Relaxed structures: Pca21 ZrO2(100) on R-3c Ga2O3(01-12)

1 cell of ZrO2(100) on 1 of Ga2O3(01-12), with [010] along [2-1-10]; the film is strained by +4.6% and −1.6% in the plane and −0.5% along its normal. The learned potential PET-MAD placed the film on the substrate, for up to three pairs of terminations. DFT then relaxed up to 6 Å on each side of the interface, with the rest of the substrate held and the rest of the film rigid, and the same atoms of each slab alone.

The strained slab of Pca21 ZrO2(100) alone (28 O and 14 Zr atoms), relaxed in r2SCAN+rVV10:
42
Lattice="4.9855 0 0 0 5.3197 0 0 0 32" pbc="T T F"
O 2.361 4.311 7.073
O 4.812 1.552 7.285
Zr 1.161 3.001 7.966
Zr 3.588 0.238 8.17
O 4.764 4.047 8.937
O 2.236 1.602 8.966
O 2.25 4.143 9.692
O 4.509 1.075 10.013
Zr 3.23 2.592 10.645
Zr 0.824 5.107 10.863
O 4.879 3.382 11.514
O 2.212 1.212 11.835
O 2.234 3.839 12.247
O 4.886 0.595 12.683
Zr 0.899 2.507 13.217
Zr 3.211 5.166 13.556
O 4.207 3.25 14.091
O 1.859 1.176 14.6
O 1.859 3.836 14.796
O 4.207 0.591 15.306
Zr 3.211 2.507 15.841
Zr 0.899 5.167 16.18
O 4.886 3.254 16.715
O 2.248 1.178 17.224
O 2.25 3.839 17.42
O 4.886 0.595 17.931
Zr 0.899 2.507 18.465
Zr 3.211 5.166 18.803
O 4.207 3.25 19.339
O 1.873 1.169 19.783
O 1.882 3.841 20.137
O 4.231 0.663 20.533
Zr 3.238 2.474 21.112
Zr 0.869 5.175 21.429
O 4.743 3.455 22.02
O 2.122 1.22 22.343
O 2.107 3.914 22.931
O 4.707 0.908 23.152
Zr 0.801 2.516 23.83
Zr 3.217 5.251 24.011
O 4.515 3.788 24.735
O 2.054 1.271 24.93
